Relaxed point defects in MgSiO3 (Pbca)

Each is one defect in a periodic cell, named by the atoms that it adds and removes. Nearby atoms may have rearranged, and its site needn't be the most stable one. Unless it was free, the lattice is the bulk crystal's, which may come from another functional.

One interstitial Cl atom (ClMg32O96Si32, charge -1), loosely relaxed in r2SCAN:
161
Lattice="0 8.8115 -5.1747 0 8.8115 5.1747 18.2378 0 0" pbc="T T T"
O 3.455 8.861 -4.909
Mg 11.423 8.709 -4.47
O 1.134 10.237 -4.141
Si 17.752 10.261 -4.139
O 7.999 8.581 -3.914
Si 8.635 10.035 -3.729
O 10.277 10.118 -3.658
O 17.006 8.977 -3.565
O 5.502 11.258 -3.475
O 3.576 6.863 -3.401
Mg 2.243 8.738 -3.301
Mg 2.26 11.891 -3.264
Mg 6.8 7.301 -3.179
O 10.108 7.012 -3.113
O 17.282 11.523 -3.136
Si 14.082 11.826 -2.875
Si 13.298 7.429 -2.85
O 14.913 7.405 -2.768
O 12.608 8.858 -2.822
O 12.476 11.796 -2.795
O 5.618 8.771 -2.367
O 3.316 10.252 -2.408
O 3.438 13.254 -2.352
O 3.409 4.389 -2.337
Si 4.153 5.793 -2.28
O 5.76 5.759 -2.343
Si 4.935 10.209 -2.34
O 8.143 10.41 -2.084
O 0.95 6.131 -2.028
Mg 11.319 4.488 -1.88
Mg 15.969 5.775 -1.896
Mg 15.984 8.925 -1.863
Mg 11.356 10.164 -1.942
Mg 11.427 13.351 -1.852
O 14.678 10.768 -1.754
O 12.722 6.376 -1.734
O 1.132 3.005 -1.551
Si 17.75 2.983 -1.551
Si 9.587 7.362 -1.571
O 1.216 8.683 -1.604
Si 17.751 11.802 -1.551
O 7.83 4.184 -1.48
O 7.967 7.319 -1.509
O 1.134 11.836 -1.55
O 7.787 13.101 -1.548
Si 8.602 2.804 -1.156
Si 8.608 11.773 -1.209
O 10.246 11.844 -1.18
O 10.243 2.94 -1.095
O 17.006 4.269 -0.979
Si 0.477 7.396 -1.03
O 17.094 7.415 -1.032
O 10.356 8.649 -1.02
O 17.002 13.084 -0.98
O 5.475 2.16 -0.91
O 5.503 10.802 -0.9
O 3.571 6.366 -0.823
Mg 6.926 8.934 -0.825
O 3.526 15.212 -0.815
Mg 2.288 1.384 -0.679
Mg 2.222 4.529 -0.718
Mg 2.259 10.195 -0.69
Mg 2.255 13.337 -0.711
Mg 6.9 5.754 -0.621
O 10.088 6.133 -0.553
Mg 6.848 14.589 -0.616
O 17.277 1.723 -0.549
O 17.286 10.539 -0.548
O 10.07 14.951 -0.547
Si 14.087 1.419 -0.287
O 12.588 4.358 -0.289
Si 13.279 5.791 -0.281
Si 14.08 10.222 -0.293
Si 13.3 14.632 -0.265
O 12.483 1.434 -0.204
O 8.109 1.556 -0.17
O 14.897 5.816 -0.184
O 14.803 8.803 -0.232
O 12.472 10.236 -0.234
O 12.594 13.205 -0.231
O 14.913 14.647 -0.177
O 3.306 3.047 0.208
O 5.764 7.456 0.208
O 3.42 8.86 0.211
O 3.322 11.82 0.177
O 5.758 16.181 0.246
Si 4.923 3.101 0.286
O 5.596 4.548 0.344
Si 4.16 7.451 0.277
O 8.178 11.468 0.339
Si 4.941 11.833 0.25
O 5.634 13.262 0.27
Si 4.151 16.24 0.317
O 0.943 7.12 0.554
Mg 11.374 11.849 0.635
O 0.953 15.932 0.561
Mg 11.358 3.083 0.679
Mg 15.98 4.317 0.726
Mg 15.965 7.461 0.688
Mg 11.391 8.7 0.69
Mg 15.988 13.127 0.729
Mg 15.978 16.28 0.692
O 14.677 2.479 0.834
O 12.736 6.869 0.844
O 14.657 11.285 0.831
O 7.941 8.937 0.85
O 12.728 15.686 0.859
O 1.211 4.575 0.992
O 1.137 10.236 1.041
Si 17.754 10.259 1.038
O 1.23 13.381 0.989
Si 9.589 14.616 1.029
O 8.021 6.028 1.106
Si 9.66 5.984 1.06
O 7.972 14.526 1.081
Cl 8.581 3.491 1.211
Si 8.695 10.254 1.313
O 10.315 10.223 1.43
O 10.682 4.881 1.607
O 17.089 5.832 1.557
Si 0.473 5.863 1.559
O 17.006 8.974 1.605
O 10.35 13.317 1.556
O 17.102 14.638 1.558
Si 0.485 14.666 1.559
O 5.515 11.235 1.682
O 3.556 6.936 1.758
Mg 6.898 7.582 1.911
Mg 2.269 8.736 1.869
Mg 2.271 11.861 1.903
Mg 6.906 12.975 1.908
Mg 6.704 4.504 1.998
O 10.092 7.281 2.036
O 17.278 11.521 2.038
Si 13.293 7.434 2.308
O 12.6 8.865 2.327
Si 14.072 11.834 2.299
O 14.794 4.44 2.362
O 14.908 7.412 2.404
O 12.465 11.812 2.368
O 14.8 13.25 2.352
O 8.122 10.758 2.709
O 3.356 10.221 2.777
Si 4.119 5.884 2.893
O 5.725 5.955 2.859
O 5.735 8.849 2.938
Si 4.98 10.248 2.882
O 0.947 6.139 3.142
Mg 11.381 10.182 3.243
Mg 15.97 5.782 3.279
Mg 15.984 8.927 3.31
O 14.666 10.774 3.419
O 12.734 6.397 3.458
Si 9.621 7.426 3.635
O 1.243 8.683 3.581
O 8.001 7.424 3.658
Si 0.488 7.402 4.148
O 17.104 7.426 4.146
O 10.408 8.684 4.197
Mg 6.945 8.83 4.62
O 14.809 8.81 4.945

One interstitial Cl atom (ClMg32O96Si32, charge +1), loosely relaxed in r2SCAN:
161
Lattice="0 8.8115 -5.1747 0 8.8115 5.1747 18.2378 0 0" pbc="T T T"
O 3.486 8.833 -4.985
Mg 11.338 8.72 -4.446
O 7.898 8.963 -4.21
O 1.183 10.039 -4.14
Si 17.801 10.026 -4.12
O 17.009 8.769 -3.59
Si 8.629 10.248 -3.619
O 10.25 10.237 -3.616
O 3.615 6.862 -3.483
O 5.5 11.286 -3.425
Mg 6.899 7.436 -3.309
Mg 2.333 8.603 -3.321
O 10.084 7.109 -3.158
Mg 2.423 11.632 -3.143
O 17.34 11.172 -2.953
Si 13.237 7.415 -2.874
Si 14.075 11.84 -2.858
O 14.849 7.379 -2.783
O 12.55 8.848 -2.828
O 12.467 11.83 -2.765
O 3.495 4.385 -2.419
Si 4.211 5.811 -2.365
O 5.813 5.822 -2.433
O 5.738 8.769 -2.377
O 3.401 10.121 -2.364
O 3.339 13.202 -2.397
Si 5.017 10.176 -2.305
O 0.938 6.21 -2.058
O 8.153 10.505 -2.03
Mg 11.34 4.5 -1.854
Mg 15.942 5.784 -1.928
Mg 15.901 8.904 -1.913
Mg 11.371 10.179 -1.893
O 12.64 6.367 -1.751
Mg 11.34 13.323 -1.847
O 1.206 8.761 -1.691
O 14.651 10.786 -1.73
O 7.879 4.249 -1.608
O 7.998 7.386 -1.566
Si 9.62 7.368 -1.564
O 7.874 13.053 -1.62
Si 17.738 2.967 -1.49
O 1.132 3.06 -1.494
O 1.188 11.727 -1.421
Si 17.803 11.678 -1.399
O 17.053 7.441 -1.064
Si 0.43 7.509 -1.114
Si 8.62 2.968 -1.025
O 10.241 2.992 -1.021
O 16.935 4.255 -0.996
O 10.354 8.656 -0.985
Si 8.623 11.776 -1.033
O 10.244 11.803 -1.03
O 17.029 13.012 -0.998
O 3.601 6.372 -0.907
O 3.581 15.154 -0.882
O 5.505 1.96 -0.837
Mg 2.351 4.561 -0.846
O 5.567 10.739 -0.843
Mg 2.28 1.365 -0.678
Mg 6.871 5.766 -0.708
Mg 6.919 8.894 -0.739
Mg 2.299 13.288 -0.667
Mg 6.857 14.562 -0.716
O 10.082 6.102 -0.561
Mg 2.286 10.133 -0.643
O 10.082 14.916 -0.571
O 17.305 1.692 -0.471
O 17.276 10.474 -0.411
Si 14.054 1.403 -0.257
Si 13.22 5.839 -0.288
O 14.754 8.809 -0.253
Si 14.05 10.234 -0.271
Si 13.259 14.596 -0.279
O 12.445 1.425 -0.17
O 12.555 4.395 -0.224
O 14.836 5.887 -0.225
O 12.442 10.238 -0.178
O 12.552 13.175 -0.223
O 14.878 14.598 -0.203
O 5.803 16.193 0.15
O 3.305 3.036 0.224
O 5.652 4.446 0.217
Si 4.177 7.412 0.248
O 5.785 7.392 0.169
O 3.468 8.836 0.239
O 3.374 11.782 0.19
O 5.682 13.233 0.222
Si 4.197 16.222 0.219
Si 4.94 3.027 0.277
Si 4.989 11.802 0.279
O 0.893 7.484 0.522
O 0.96 15.895 0.522
O 8.14 2.706 0.565
Mg 15.822 4.395 0.623
O 8.149 11.512 0.558
Mg 11.373 3.056 0.702
O 1.194 5.134 0.657
Mg 15.879 7.527 0.676
Mg 11.342 8.719 0.739
Mg 11.364 11.853 0.701
Mg 15.96 13.082 0.719
Mg 15.906 16.197 0.67
O 14.652 2.479 0.849
O 12.663 6.891 0.848
O 12.688 15.672 0.831
O 14.641 11.271 0.864
O 7.979 5.815 1.022
Si 9.603 5.84 1.026
O 7.88 8.959 0.989
O 1.244 13.372 1.013
O 7.992 14.625 1.01
Si 9.614 14.652 1.019
O 1.16 10.234 1.105
Si 17.775 10.202 1.15
Cl 0.323 3.808 1.303
O 17.013 6.029 1.493
Si 0.35 6.303 1.509
O 17.085 14.589 1.534
Si 0.466 14.657 1.544
O 10.343 4.558 1.61
Si 8.62 10.247 1.563
O 10.24 10.229 1.564
O 10.348 13.368 1.604
O 3.566 6.837 1.692
O 17.005 8.92 1.689
O 5.557 11.258 1.744
Mg 6.887 4.296 1.833
Mg 6.907 13.108 1.837
Mg 6.851 7.444 1.886
Mg 2.306 8.745 1.892
Mg 2.265 11.849 1.899
O 10.073 7.11 2.021
O 17.281 11.465 2.118
O 14.828 4.438 2.34
Si 13.234 7.421 2.325
Si 14.055 11.824 2.329
O 14.845 7.417 2.415
O 12.528 8.843 2.381
O 12.445 11.804 2.418
O 14.771 13.245 2.358
O 5.745 5.776 2.747
Si 4.134 5.78 2.822
O 5.661 8.779 2.824
O 3.351 10.25 2.786
Si 4.966 10.211 2.868
O 0.914 6.272 3.041
O 8.143 10.51 3.154
Mg 15.969 5.768 3.272
Mg 15.919 8.907 3.337
Mg 11.359 10.179 3.293
O 12.681 6.328 3.428
O 14.639 10.761 3.453
O 7.977 7.383 3.601
Si 9.601 7.372 3.609
O 1.211 8.727 3.585
Si 0.457 7.447 4.155
O 17.074 7.412 4.155
O 10.332 8.659 4.194
Mg 6.9 8.905 4.426
O 14.769 8.793 4.98

One interstitial Cl atom (ClMg32O96Si32, atomic moments summing to 0.9 μB), loosely relaxed in r2SCAN:
161
Lattice="0 8.8115 -5.1747 0 8.8115 5.1747 18.2378 0 0" pbc="T T T"
Mg 11.375 8.693 -4.422
O 7.93 8.911 -4.167
O 1.144 10.196 -4.176
Si 17.751 10.23 -4.154
O 17.013 8.947 -3.569
Si 8.649 10.224 -3.609
O 10.271 10.211 -3.606
O 3.592 6.862 -3.409
O 5.556 11.53 -3.419
Mg 2.204 8.652 -3.325
Mg 2.245 11.835 -3.329
Mg 6.855 7.42 -3.248
O 17.281 11.491 -3.152
O 10.089 7.087 -3.117
Si 13.288 7.406 -2.837
O 14.901 7.394 -2.756
O 12.571 8.826 -2.793
Si 14.081 11.812 -2.842
O 12.47 11.796 -2.749
O 3.366 10.189 -2.481
O 3.432 13.147 -2.458
O 3.409 4.409 -2.371
O 5.775 5.814 -2.369
Si 5.002 10.258 -2.425
Si 4.166 5.799 -2.273
O 5.757 8.835 -2.318
O 0.954 6.106 -2.052
O 8.187 10.504 -2.024
Mg 15.969 5.758 -1.888
Mg 15.993 8.908 -1.851
Mg 11.393 10.162 -1.873
Mg 11.375 4.499 -1.831
Mg 11.38 13.306 -1.838
O 12.715 6.343 -1.714
O 14.658 10.751 -1.718
O 1.12 2.999 -1.586
Si 17.734 2.964 -1.569
O 7.917 4.288 -1.567
O 1.23 8.652 -1.614
O 1.137 11.779 -1.59
Si 17.752 11.763 -1.564
O 7.919 13.057 -1.607
O 7.995 7.405 -1.528
Si 9.616 7.369 -1.532
O 5.551 2.649 -1.208
Si 8.641 2.982 -1.015
O 10.266 2.992 -1.003
O 16.994 4.243 -0.982
Si 0.481 7.368 -1.041
O 17.098 7.392 -1.033
O 10.367 8.652 -0.961
O 5.538 10.844 -0.967
Si 8.658 11.772 -1.03
O 10.28 11.794 -1.019
O 17.007 13.045 -0.983
Mg 2.207 1.401 -0.756
Mg 2.184 4.54 -0.759
O 3.582 6.387 -0.836
Mg 2.23 13.29 -0.788
O 3.567 14.942 -0.849
Mg 6.884 5.82 -0.668
Mg 6.89 8.965 -0.709
Mg 2.291 10.163 -0.729
Mg 6.892 14.51 -0.677
O 17.277 1.696 -0.564
O 17.284 10.499 -0.562
O 10.098 6.108 -0.531
O 10.097 14.903 -0.524
Si 14.079 1.381 -0.253
Si 14.082 10.194 -0.254
O 12.467 1.396 -0.16
O 12.572 4.371 -0.2
Si 13.287 5.792 -0.248
O 14.9 5.807 -0.168
O 14.8 8.774 -0.217
O 12.471 10.208 -0.16
O 12.573 13.177 -0.205
Si 13.287 14.599 -0.249
O 14.9 14.611 -0.168
O 3.155 17.29 -0.009
O 3.315 3.085 0.146
O 3.333 11.816 0.131
Si 4.934 3.246 0.211
O 5.783 7.477 0.213
O 3.433 8.849 0.234
Si 4.951 11.836 0.178
O 5.67 13.252 0.24
Si 4.155 15.984 0.247
O 5.767 15.98 0.186
O 5.586 4.697 0.327
Si 4.173 7.442 0.287
Cl 4.949 0.773 0.422
O 0.957 7.087 0.538
O 0.935 15.912 0.538
O 8.157 2.663 0.559
O 8.189 11.499 0.553
Mg 11.389 3.035 0.715
Mg 15.988 4.293 0.737
Mg 15.973 7.442 0.703
Mg 11.394 11.844 0.716
Mg 15.987 13.091 0.734
Mg 15.971 16.246 0.7
Mg 11.376 8.699 0.753
O 14.656 2.443 0.869
O 12.714 6.857 0.873
O 14.655 11.256 0.87
O 1.227 13.365 0.947
O 12.714 15.663 0.873
O 1.186 4.54 0.964
O 7.91 8.958 1.008
O 1.146 10.226 1.02
Si 17.76 10.234 1.028
O 8.002 5.833 1.056
Si 9.622 5.835 1.052
O 7.994 14.589 1.064
Si 9.613 14.628 1.065
Si 0.47 5.835 1.545
O 5.566 11.169 1.541
Si 0.475 14.637 1.534
O 10.36 4.545 1.627
O 17.087 5.817 1.56
O 17.007 8.955 1.606
Si 8.653 10.248 1.568
O 10.276 10.215 1.576
O 10.373 13.35 1.633
O 17.093 14.608 1.556
O 3.614 6.885 1.766
Mg 6.872 4.35 1.878
Mg 6.839 7.491 1.925
Mg 2.276 8.735 1.863
Mg 2.273 11.872 1.86
Mg 6.828 13.077 1.912
O 17.269 11.502 2.02
O 10.116 7.09 2.055
Si 13.285 7.408 2.339
Si 14.079 11.812 2.335
O 14.799 4.421 2.372
O 14.896 7.395 2.42
O 12.567 8.827 2.388
O 12.469 11.796 2.432
O 14.795 13.233 2.372
Si 4.176 5.732 2.812
O 5.785 5.84 2.805
O 3.382 10.256 2.787
Si 5.01 10.363 2.839
O 5.753 8.941 2.939
O 0.954 6.112 3.129
O 8.182 10.533 3.151
Mg 15.971 5.756 3.29
Mg 15.986 8.907 3.32
Mg 11.385 10.164 3.306
O 12.712 6.342 3.461
O 1.174 8.678 3.523
O 14.656 10.749 3.457
O 8.015 7.348 3.621
Si 9.639 7.346 3.638
Si 0.468 7.377 4.12
O 17.085 7.386 4.141
O 10.356 8.644 4.217
Mg 6.995 8.806 4.46
O 14.799 8.774 4.961
